Relaxed surfaces of MgIn2N2 (P63/mmc)

Miller indices refer to the conventional cell with roughly a = 3.3 Å, c = 15.4 Å. A slab's termination, or an adsorbate's site, needn't be the most stable one. Unless it was free, the lattice is the bulk crystal's, which may come from another functional.

A (10-10) slab (16 In, 8 Mg and 16 N atoms), relaxed in r2SCAN:
40
Lattice="3.3034 0 0 0 15.3585 0 0 0 26.7371" pbc="T T F"
In 1.652 2.379 7.273
In 1.652 5.3 7.273
N 0 1.325 8.137
N 0 6.354 8.137
Mg 1.652 7.712 9.323
Mg 1.652 15.325 9.323
In 0 2.468 10.116
In 0 5.211 10.116
N 0 8.834 10.098
N 0 14.204 10.098
In 1.652 10.109 10.789
In 1.652 12.928 10.789
N 1.652 1.377 11.004
N 1.652 6.302 11.004
Mg 0 7.72 11.981
Mg 0 15.318 11.981
N 1.652 8.991 12.871
N 1.652 14.047 12.871
In 1.652 2.453 12.986
In 1.652 5.226 12.986
In 0 10.132 13.751
In 0 12.906 13.751
N 0 1.312 13.866
N 0 6.367 13.866
Mg 1.652 0.041 14.757
Mg 1.652 7.639 14.757
N 0 9.056 15.733
N 0 13.981 15.733
In 0 2.43 15.948
In 0 5.249 15.948
N 1.652 1.155 16.64
N 1.652 6.525 16.64
In 1.652 10.147 16.621
In 1.652 12.89 16.621
Mg 0 0.033 17.414
Mg 0 7.646 17.414
N 1.652 9.005 18.601
N 1.652 14.033 18.601
In 0 10.059 19.464
In 0 12.979 19.464

A (11-26) slab (32 In, 16 Mg and 32 N atoms), relaxed in r2SCAN:
80
Lattice="5.7217 0 0 0 18.2783 0 0 0 25.4231" pbc="T T F"
N 2.246 7.196 7.278
N 0.614 16.335 7.278
In 2.03 2.672 7.791
In 3.804 8.433 7.814
In 0.831 11.812 7.791
In 4.779 17.572 7.814
Mg 3.178 5.557 8.087
Mg 5.405 14.696 8.087
N 3.788 3.666 8.636
N 4.794 12.805 8.636
N 4.823 6.648 8.76
N 3.76 15.787 8.76
In 1.024 7.55 8.971
In 1.836 16.689 8.971
In 4.759 1.809 9.148
In 3.824 10.948 9.148
Mg 5.639 4.664 9.45
Mg 2.943 13.803 9.45
N 0.939 2.697 9.811
N 1.921 11.836 9.811
N 1.912 5.708 10.019
N 0.949 14.847 10.019
In 1.907 0.798 10.59
Mg 2.836 3.75 10.625
In 0.954 9.937 10.59
Mg 0.025 12.889 10.625
In 3.801 6.728 10.692
In 4.781 15.867 10.692
N 3.816 1.79 11.231
N 4.767 10.929 11.231
N 4.773 4.846 11.418
N 3.81 13.986 11.418
In 0.969 5.807 12.002
In 3.804 9.127 12.026
In 1.892 14.946 12.002
In 4.778 18.266 12.026
Mg 0.007 2.862 12.058
Mg 2.854 12.001 12.058
N 0.974 0.918 12.639
N 1.887 10.057 12.639
N 1.887 3.927 12.784
N 0.974 13.066 12.784
Mg 2.854 1.983 13.365
In 3.804 4.857 13.397
In 0.969 8.177 13.422
Mg 0.007 11.122 13.365
In 4.778 13.996 13.397
In 1.892 17.316 13.422
N 3.81 -0.001 14.005
N 4.773 9.138 14.005
N 4.767 3.055 14.192
N 3.816 12.195 14.192
In 3.801 7.256 14.732
In 4.781 16.396 14.732
Mg 0.025 1.095 14.798
In 0.954 4.047 14.833
Mg 2.836 10.234 14.798
In 1.907 13.186 14.833
N 1.912 8.276 15.404
N 0.949 17.416 15.404
N 1.921 2.148 15.612
N 0.939 11.287 15.612
Mg 2.943 0.181 15.973
Mg 5.639 9.32 15.973
In 3.824 3.036 16.275
In 4.759 12.175 16.275
In 1.024 6.434 16.452
In 1.836 15.573 16.452
N 4.823 7.337 16.663
N 3.76 16.476 16.663
N 4.794 1.179 16.787
N 3.788 10.318 16.787
Mg 3.178 8.427 17.336
Mg 5.405 17.566 17.336
In 0.831 2.173 17.632
In 3.804 5.551 17.609
In 2.03 11.312 17.632
In 4.779 14.691 17.609
N 2.246 6.788 18.145
N 0.614 15.927 18.145

A (10-16) slab (24 In, 12 Mg and 24 N atoms), relaxed in r2SCAN:
60
Lattice="3.3034 0 0 0 23.0332 0 0 0 25.3328" pbc="T T F"
In 0 4.851 6.842
In 1.652 9.415 7.234
N 0 10.784 7.582
N 0 2.935 7.806
Mg 1.652 12.207 7.899
N 0 13.868 8.145
Mg 0 0.872 8.269
In 1.652 15.262 8.42
N 0 21.917 8.515
In 0 19.894 8.597
In 0 7.023 9.117
In 1.652 3.254 9.153
N 1.652 8.535 9.283
Mg 0 10.09 9.702
N 1.652 1.102 9.751
Mg 1.652 21.957 9.818
N 1.652 19.489 10.039
N 1.652 11.78 10.052
In 0 13.212 10.311
In 1.652 17.369 10.409
In 0 1.102 11.211
In 1.652 5.069 11.229
N 0 6.538 11.355
Mg 1.652 8.031 11.637
N 0 21.925 11.592
Mg 0 19.664 11.739
N 0 9.611 11.916
N 0 17.37 11.904
In 1.652 11.063 12.145
In 0 15.177 12.304
In 1.652 21.943 13.028
In 0 3.023 13.188
N 1.652 4.475 13.417
N 1.652 19.749 13.429
Mg 1.652 17.455 13.594
Mg 0 6.055 13.696
N 1.652 15.194 13.741
N 1.652 7.548 13.978
In 0 9.017 14.104
In 1.652 12.984 14.122
In 0 19.75 14.923
In 1.652 0.874 15.022
N 0 2.306 15.281
N 0 17.63 15.294
Mg 0 15.162 15.515
Mg 1.652 3.996 15.631
N 0 12.984 15.582
N 0 5.551 16.049
In 1.652 7.063 16.216
In 0 10.832 16.179
In 1.652 17.225 16.736
N 1.652 15.202 16.817
In 0 21.857 16.913
Mg 1.652 13.214 17.064
N 1.652 0.218 17.188
Mg 0 1.879 17.434
N 1.652 11.15 17.527
N 1.652 3.302 17.751
In 0 4.671 18.099
In 1.652 9.235 18.49

A (0001) slab (4 In, 2 Mg and 4 N atoms), relaxed in r2SCAN:
10
Lattice="3.3034 0 0 -1.6517 2.8609 0 0 0 26.8932" pbc="T T F"
In 0 1.907 7.136
N 1.652 0.954 8.3
Mg 0 0 9.602
N 0 1.907 10.902
In 1.652 0.954 12.041
In 1.652 0.954 14.853
N 0 1.907 15.991
Mg 0 0 17.291
N 1.652 0.954 18.593
In 0 1.907 19.757

A (10-14) slab (20 In, 10 Mg and 20 N atoms), relaxed in r2SCAN:
50
Lattice="3.3034 0 0 0 19.153 0 0 0 26.7218" pbc="T T F"
In 0 6.542 7.253
N 0 4.695 8.272
In 0 9.325 8.705
In 0 15.319 8.729
N 1.652 10.713 8.781
Mg 0 12.214 8.828
N 1.652 13.864 8.753
Mg 0 2.706 9.149
In 1.652 5.219 9.591
N 0 0.796 9.7
In 0 17.916 10.09
N 1.652 3.246 10.522
N 0 8.967 10.96
Mg 1.652 10.553 11.007
N 0 12.2 11.046
In 1.652 13.677 10.994
Mg 1.652 1.031 11.094
In 1.652 7.518 11.121
N 1.652 18.016 11.65
In 0 3.516 11.988
In 1.652 16.025 12.482
N 0 1.485 12.804
In 0 11.944 13.25
N 1.652 10.466 13.349
N 1.652 7.328 13.373
Mg 0 8.897 13.361
Mg 0 18.474 13.361
In 0 5.85 13.472
N 0 16.31 13.918
In 1.652 1.769 14.24
In 0 14.278 14.733
N 1.652 18.932 15.072
In 1.652 10.276 15.601
Mg 1.652 16.764 15.628
In 1.652 4.117 15.728
N 0 5.594 15.676
Mg 1.652 7.241 15.715
N 0 8.828 15.761
N 1.652 14.548 16.2
In 0 19.031 16.631
N 0 16.998 17.022
In 1.652 12.575 17.131
Mg 0 15.088 17.573
Mg 0 5.58 17.894
N 1.652 7.081 17.941
In 0 2.475 17.993
N 1.652 3.93 17.969
In 0 8.47 18.016
N 0 13.099 18.449
In 0 11.252 19.469

A (10-15) slab (40 In, 20 Mg and 40 N atoms), relaxed in r2SCAN:
100
Lattice="6.6069 0 0 1.6517 20.988 0 0 0 24.8075" pbc="T T F"
N 0.385 3.552 7.148
Mg 5.354 4.626 7.16
Mg 2.016 4.535 7.631
N 3.773 3.595 7.738
In 1.542 8.191 7.916
In 3.312 12.107 7.883
In 5.168 8.005 7.95
In 6.589 12.205 7.961
N 1.656 13.539 8.124
N 4.941 13.57 8.145
In 3.36 1.715 8.327
Mg 3.284 14.954 8.308
Mg 6.619 15.01 8.308
N 1.644 16.648 8.397
N 4.974 16.645 8.351
In 0.195 2.13 8.542
In 3.31 18.027 8.481
In 6.61 18.07 8.516
N 1.761 6.223 8.72
N 5.03 5.953 8.79
Mg 4.767 3.8 9.633
N 1.79 1.297 9.693
N 5.061 1.5 9.753
In 4.956 10.046 10.013
In 1.641 10.097 10.039
In 6.733 6.037 10.112
In 3.337 6.203 10.149
N 3.309 11.536 10.086
N 6.59 11.565 10.081
Mg 1.664 13.142 10.333
Mg 4.925 13.107 10.339
In 3.311 20.25 10.262
In 6.656 20.374 10.27
N 3.289 14.782 10.523
N 6.624 14.794 10.52
In 4.952 16.193 10.57
In 1.657 16.258 10.648
N 6.485 3.937 10.953
N 3.347 4.045 11.054
Mg 3.255 1.767 11.406
Mg 6.539 1.736 11.505
N 4.986 20.474 11.723
N 1.681 20.465 11.788
In 6.617 8.135 12.068
In 3.318 8.181 12.112
N 1.652 9.651 12.239
N 4.977 9.651 12.241
In 1.605 4.165 12.258
In 4.973 18.288 12.308
Mg 3.316 11.25 12.392
Mg 6.594 11.228 12.415
In 4.938 4.19 12.5
N 1.651 12.827 12.568
N 4.933 12.827 12.567
In 1.698 18.313 12.55
In 3.294 14.343 12.74
In 6.593 14.297 12.696
N 1.622 2.013 13.019
N 4.924 2.004 13.084
Mg 3.372 20.742 13.303
Mg 6.655 20.711 13.402
N 6.563 18.433 13.753
N 3.425 18.541 13.855
In 1.647 6.219 14.159
In 4.959 6.284 14.238
N 3.286 7.684 14.287
N 6.621 7.695 14.284
In 3.254 2.103 14.538
In 6.599 2.228 14.546
Mg 1.64 9.336 14.475
Mg 4.985 9.371 14.468
N 3.32 10.913 14.726
N 6.601 10.942 14.721
In 6.574 16.275 14.659
In 3.178 16.441 14.696
In 1.662 12.381 14.768
In 4.954 12.432 14.794
N 6.468 0.193 15.115
N 4.849 20.978 15.054
Mg 5.143 18.678 15.174
N 4.88 16.525 16.017
N 1.542 16.255 16.088
In 3.3 4.408 16.292
In 6.601 4.451 16.326
In 3.108 20.348 16.266
N 1.66 5.829 16.411
N 4.936 5.833 16.457
Mg 3.292 7.468 16.499
Mg 6.626 7.524 16.5
In 6.55 20.763 16.481
N 1.647 8.938 16.684
N 4.969 8.907 16.662
In 3.322 10.272 16.847
In 6.598 10.37 16.924
In 1.761 14.287 16.892
In 4.742 14.473 16.857
N 6.137 18.883 17.069
Mg 7.895 17.943 17.176
Mg 4.557 17.852 17.647
N 2.918 18.926 17.659

A (10-11) slab (32 In, 16 Mg and 32 N atoms), relaxed in r2SCAN:
80
Lattice="6.6069 0 0 1.6517 15.6227 0 0 0 25.6349" pbc="T T F"
In 1.659 1.979 7.162
In 4.961 1.988 7.164
In 1.737 4.806 7.646
In 4.865 4.815 7.648
Mg 6.608 7.672 7.739
N 3.312 0.841 7.898
N 6.611 0.843 7.893
N 6.607 5.729 8.409
N 1.543 8.548 8.586
N 5.066 8.546 8.586
N 3.298 5.704 8.761
Mg 6.611 14.982 8.832
In 3.305 9.583 8.934
Mg 3.298 14.974 8.851
N 1.655 13.74 9.41
N 4.952 13.75 9.421
In 6.608 9.696 9.575
In 3.304 12.328 9.806
In 6.606 12.412 9.919
In 3.306 1.685 10.037
In 6.61 1.726 10.014
Mg 1.784 7.15 10.131
Mg 4.833 7.155 10.139
In 6.609 4.493 10.421
In 3.304 4.388 10.539
N 1.636 0.477 10.723
N 4.976 0.478 10.716
N 3.305 8.056 11.31
N 6.605 8.114 11.311
Mg 1.67 14.525 11.439
N 1.634 5.397 11.528
N 4.976 5.395 11.527
Mg 4.935 14.507 11.46
N 3.299 13.087 12.087
N 6.61 13.118 12.142
In 1.685 9.088 12.333
In 4.92 9.094 12.335
In 4.961 1.172 12.848
Mg 6.607 6.499 12.781
In 1.656 11.824 12.776
In 4.95 11.831 12.787
In 1.647 1.179 12.858
Mg 3.304 6.505 12.854
In 1.618 3.915 13.302
In 4.99 3.91 13.3
N 1.656 15.539 13.548
N 4.952 15.508 13.492
N 1.669 7.606 14.107
N 4.935 7.608 14.108
Mg 3.285 14.101 14.196
Mg 6.627 14.119 14.175
N 3.305 4.889 14.324
N 6.606 4.947 14.325
N 1.667 12.526 14.912
N 4.934 12.525 14.919
In 6.606 8.615 15.096
In 3.302 8.511 15.213
Mg 5.077 5.848 15.496
Mg 1.52 5.853 15.504
In 3.301 11.277 15.621
In 6.605 11.318 15.598
In 3.304 0.591 15.716
In 6.606 0.675 15.829
In 3.302 3.307 16.06
N 3.301 14.885 16.225
N 6.61 14.876 16.214
In 6.605 3.421 16.701
Mg 4.951 13.643 16.803
Mg 1.657 13.652 16.784
N 6.612 7.299 16.874
N 1.761 4.455 17.049
N 4.844 4.457 17.049
N 3.304 7.274 17.226
N 3.299 12.16 17.742
N 6.598 12.162 17.737
Mg 3.302 5.331 17.895
In 1.567 8.197 17.989
In 5.046 8.188 17.987
In 1.645 11.024 18.473
In 4.95 11.015 18.471

A (10-15) slab (20 In, 10 Mg and 20 N atoms), relaxed in r2SCAN with the first 20 atoms held:
50
Lattice="3.3034 0 0 1.6517 20.988 0 0 0 25.1565" pbc="T T F"
Mg 1.652 18.808 10.576
N 1.652 16.558 11.086
In 3.303 4.256 11.357
N 1.652 5.739 11.435
In 1.652 0.253 11.539
Mg 3.303 7.339 11.622
In 1.652 14.425 11.706
N 1.652 8.939 11.809
In 3.303 10.422 11.888
N 3.303 19.108 12.158
Mg 3.303 16.858 12.669
N 3.303 14.609 13.18
In 1.652 2.306 13.451
N 3.303 3.79 13.529
In 1.652 19.292 13.632
Mg 1.652 5.389 13.716
In 3.303 12.475 13.799
N 3.303 6.989 13.903
In 1.652 8.473 13.981
N 1.652 17.158 14.252
In 1.652 3.643 7.053
In 3.304 8.345 7.145
N 1.652 9.718 7.35
Mg 3.303 11.197 7.544
N 1.652 12.817 7.659
In 3.303 14.265 7.803
N 1.652 1.783 8.088
Mg 3.303 20.652 8.731
In 1.652 6.104 9.197
N 3.303 7.611 9.247
N 3.303 18.683 9.195
In 3.303 2.216 9.419
Mg 1.652 9.238 9.547
In 3.303 16.63 9.488
N 3.303 10.89 9.733
In 1.652 12.36 9.857
N 3.303 0.109 10.12
Mg 1.652 14.76 14.862
N 1.652 12.594 15.25
In 3.304 0.5 15.54
N 1.652 1.913 15.661
Mg 3.303 3.627 15.744
In 3.304 16.941 15.729
N 1.652 5.048 15.913
In 1.653 10.477 15.921
In 3.304 6.462 16.143
N 3.304 14.956 16.167
Mg 3.304 12.98 16.657
N 3.305 10.897 17.265
In 3.305 9.015 18.257
